Relaxed structures: bilayer VAgP2S6

The layers stand free in vacuum.

One layer alone (2 Ag, 4 P, 12 S and 2 V atoms), relaxed in r2SCAN+rVV10:
20
Lattice="5.9485 0 0 0 10.6327 0 0 0 25.92" pbc="T T F"
S 1.661 1.11 14.34
S 4.636 9.523 14.34
S 4.55 2.797 14.664
S 1.539 4.492 14.74
S 4.513 6.141 14.74
S 1.576 7.836 14.664
P 2.568 2.682 15.096
P 5.542 7.951 15.096
Ag 5.508 0.62 16.211
V 5.507 4.437 16.203
V 2.533 6.196 16.203
Ag 2.534 10.013 16.211
P 2.499 2.683 17.313
P 5.473 7.95 17.313
S 0.517 2.799 17.745
S 3.528 4.493 17.667
S 0.554 6.14 17.667
S 3.492 7.834 17.745
S 3.406 1.112 18.071
S 0.431 9.521 18.071
